Relaxed surfaces of InS4Ga3 (Pnma)

Miller indices refer to the conventional cell with roughly a = 19.6 Å, b = 3.7 Å, c = 10.0 Å. A slab's termination, or an adsorbate's site, needn't be the most stable one. Unless it was free, the lattice is the bulk crystal's, which may come from another functional.

A (101) slab (24 Ga, 8 In and 32 S atoms), relaxed in r2SCAN+rVV10:
64
Lattice="3.6614 0 0 0 22.0464 0 0 0 33.0237" pbc="T T F"
In 0.915 10.208 7.722
S 2.746 8.549 7.794
S 2.746 13.953 8.092
Ga 0.915 12.673 8.56
S 0.915 17.035 9.057
S 2.746 20.075 9.665
In 2.746 15.715 10.112
S 0.915 1.059 10.162
Ga 2.746 8.574 10.23
S 2.746 4.219 10.323
Ga 0.915 18.913 10.494
S 0.915 7.223 10.618
S 0.915 12.223 10.817
Ga 2.746 22.012 11.062
Ga 0.915 3.232 11.193
Ga 2.746 10.794 11.273
Ga 2.746 15.285 12.69
Ga 0.915 18.527 12.898
Ga 0.915 7.28 12.999
S 2.746 5.924 13.406
Ga 2.746 21.579 13.459
S 2.746 10.865 13.56
S 0.915 14.191 13.598
In 0.915 2.699 13.802
S 2.746 17.316 13.777
Ga 0.915 9.46 14.082
S 0.915 20.338 14.295
S 2.746 1.308 14.9
Ga 2.746 5.601 15.748
S 0.915 4.241 15.975
In 0.915 14.91 16.07
S 0.915 9.583 16.366
S 2.746 13.248 16.657
In 2.746 7.921 16.953
S 2.746 18.59 17.048
Ga 0.915 17.23 17.276
S 0.915 21.522 18.124
S 2.746 2.493 18.729
Ga 2.746 13.371 18.942
S 0.915 5.515 19.246
In 2.746 20.132 19.221
S 2.746 8.64 19.426
S 0.915 11.966 19.464
Ga 0.915 1.252 19.565
S 0.915 16.906 19.617
Ga 2.746 15.55 20.025
Ga 2.746 4.303 20.126
Ga 0.915 7.545 20.334
Ga 0.915 12.036 21.751
Ga 2.746 19.599 21.831
Ga 0.915 0.819 21.961
S 2.746 10.608 22.206
S 2.746 15.607 22.406
Ga 2.746 3.917 22.53
S 0.915 18.611 22.701
Ga 0.915 14.257 22.794
In 0.915 7.116 22.911
S 2.746 21.772 22.862
S 0.915 2.755 23.359
S 2.746 5.796 23.966
Ga 2.746 10.157 24.464
S 0.915 8.878 24.931
S 0.915 14.281 25.229
In 2.746 12.622 25.301

A (101) slab (24 Ga, 8 In and 32 S atoms), relaxed in r2SCAN+rVV10 with the first 32 atoms held:
64
Lattice="3.6614 0 0 0 22.0464 0 0 0 31.8403" pbc="T T F"
Ga 2.746 10.667 12.091
Ga 0.915 2.83 12.305
Ga 0.915 13.882 12.361
S 2.746 1.427 12.746
S 2.746 6.355 12.924
S 0.915 9.607 13.046
Ga 2.746 16.953 12.952
S 2.746 12.703 13.24
Ga 0.915 4.982 13.436
In 0.915 20.191 13.408
S 0.915 15.733 13.765
S 2.746 18.758 14.381
Ga 2.746 1.166 15.069
S 0.915 21.817 15.369
In 0.915 10.244 15.512
S 0.915 5.082 15.736
S 2.746 8.616 16.104
In 2.746 3.455 16.328
S 2.746 13.928 16.471
Ga 0.915 12.532 16.771
S 0.915 16.986 17.46
S 2.746 20.011 18.076
Ga 2.746 8.716 18.404
In 2.746 15.553 18.432
S 0.915 0.996 18.601
S 2.746 4.092 18.795
S 0.915 7.343 18.916
Ga 0.915 18.792 18.888
S 0.915 12.271 19.094
Ga 2.746 10.868 19.535
Ga 2.746 21.863 19.479
Ga 0.915 3.031 19.75
S 2.746 5.696 7.436
S 2.746 8.965 7.476
In 2.746 19.725 7.645
Ga 0.915 7.372 7.911
S 0.915 12.208 8.546
S 2.746 15.3 9.102
Ga 2.746 4.422 9.436
In 2.746 10.631 9.414
S 0.915 18.378 9.687
S 2.746 21.456 9.746
S 0.915 2.972 9.854
Ga 0.915 14.018 9.926
S 0.915 7.75 10.208
Ga 2.746 17.101 10.521
Ga 2.746 6.4 10.693
Ga 0.915 20.549 10.82
Ga 2.746 15.196 21.02
Ga 0.915 7.299 21.148
Ga 0.915 18.644 21.319
S 2.746 5.948 21.632
Ga 2.746 21.726 21.914
S 2.746 10.726 21.986
S 0.915 14.289 22.095
S 2.746 17.367 22.153
In 0.915 3.068 22.426
Ga 0.915 9.276 22.404
S 0.915 20.444 22.738
S 2.746 1.491 23.294
Ga 2.746 6.327 23.93
In 0.915 16.019 24.195
S 0.915 4.733 24.364
S 0.915 8.002 24.404

A (001) slab (24 Ga, 8 In and 32 S atoms), relaxed in r2SCAN+rVV10:
64
Lattice="3.6614 0 0 0 19.631 0 0 0 37.4876" pbc="T T F"
S 2.746 1.546 7.137
In 0.915 3.044 7.846
S 0.915 18.678 9.043
Ga 2.746 0.416 9.315
Ga 0.915 4.811 9.752
S 2.746 6.164 9.931
S 2.746 16.196 10.852
Ga 0.915 17.539 11.202
Ga 2.746 1.872 11.285
S 0.915 3.358 11.526
S 0.915 8.412 12.207
S 0.915 13.454 12.382
In 2.746 6.745 12.533
Ga 2.746 14.68 12.787
Ga 0.915 19.004 13.145
S 2.746 0.882 13.324
S 2.746 10.804 14.126
Ga 0.915 9.384 14.336
Ga 2.746 5.176 14.626
S 0.915 3.803 14.932
In 2.746 16.305 14.896
S 0.915 18.079 15.213
S 0.915 13.249 15.967
Ga 2.746 11.824 16.225
Ga 0.915 7.941 16.296
S 2.746 6.483 16.54
S 2.746 1.542 17.191
In 0.915 3.255 17.464
S 2.746 15.927 17.491
Ga 0.915 14.579 17.887
Ga 2.746 10.399 18.198
S 0.915 8.938 18.382
S 0.915 18.753 19.106
Ga 2.746 0.584 19.29
Ga 0.915 4.764 19.6
S 2.746 6.111 19.997
In 0.915 13.071 20.024
S 2.746 11.358 20.296
S 2.746 16.298 20.948
Ga 0.915 17.757 21.192
Ga 2.746 2.009 21.262
S 0.915 3.433 21.521
S 0.915 8.264 22.274
In 2.746 6.49 22.592
S 0.915 13.618 22.556
Ga 2.746 14.992 22.861
Ga 0.915 19.199 23.151
S 2.746 0.988 23.362
S 2.746 10.697 24.164
Ga 0.915 9.189 24.342
Ga 2.746 4.864 24.7
In 2.746 16.561 24.954
S 0.915 3.638 25.105
S 0.915 18.228 25.281
S 0.915 13.173 25.961
Ga 2.746 11.687 26.202
Ga 0.915 7.723 26.285
S 2.746 6.381 26.635
S 2.746 15.98 27.557
Ga 0.915 14.626 27.736
Ga 2.746 10.231 28.172
S 0.915 8.862 28.445
In 0.915 12.86 29.642
S 2.746 11.361 30.351

A (201) slab (24 Ga, 8 In and 32 S atoms), relaxed in r2SCAN+rVV10:
64
Lattice="3.6614 0 0 0 28.0721 0 0 0 28.184" pbc="T T F"
S 2.746 2.072 7.159
S 2.746 9.858 7.783
S 0.915 27.027 7.951
Ga 0.915 1.34 8.217
S 2.746 23.99 8.393
Ga 0.915 8.869 8.621
Ga 0.915 6.423 8.744
S 2.746 17.636 8.714
S 0.915 20.9 8.73
Ga 2.746 26.251 9.134
S 2.746 5.069 9.233
In 0.915 13.857 9.351
Ga 0.915 16.496 9.48
Ga 0.915 23.121 9.532
In 2.746 19.926 10.117
S 2.746 12.419 10.254
In 0.915 1.657 10.859
S 0.915 9.101 11.015
Ga 2.746 26.591 11.55
Ga 2.746 5.17 11.647
S 0.915 16.83 11.79
Ga 0.915 23.5 11.936
In 2.746 7.753 12.077
S 0.915 3.917 12.234
S 2.746 0.68 12.338
Ga 2.746 13.261 12.436
Ga 2.746 15.681 12.702
Ga 2.746 20.344 12.705
S 0.915 25.662 12.722
S 2.746 22.613 13.136
S 0.915 12.122 13.335
S 0.915 19.578 13.9
S 2.746 9.11 14.284
S 2.746 16.566 14.849
S 0.915 6.075 15.048
S 2.746 3.026 15.462
Ga 0.915 8.344 15.479
Ga 0.915 13.007 15.482
Ga 0.915 15.427 15.748
S 0.915 28.008 15.846
S 2.746 24.771 15.95
In 0.915 20.935 16.107
Ga 2.746 5.188 16.248
S 2.746 11.858 16.394
Ga 0.915 23.518 16.537
Ga 0.915 2.097 16.634
S 2.746 19.587 17.169
In 2.746 27.031 17.325
S 0.915 16.269 17.93
In 0.915 8.762 18.067
Ga 2.746 5.567 18.652
Ga 2.746 12.192 18.704
In 2.746 14.831 18.833
Ga 0.915 2.437 19.05
S 0.915 23.619 18.951
Ga 2.746 22.265 19.44
S 2.746 7.788 19.454
S 0.915 11.052 19.47
Ga 2.746 19.819 19.563
S 0.915 4.698 19.791
Ga 2.746 27.348 19.967
S 2.746 1.661 20.233
S 0.915 18.83 20.401
S 0.915 26.616 21.024
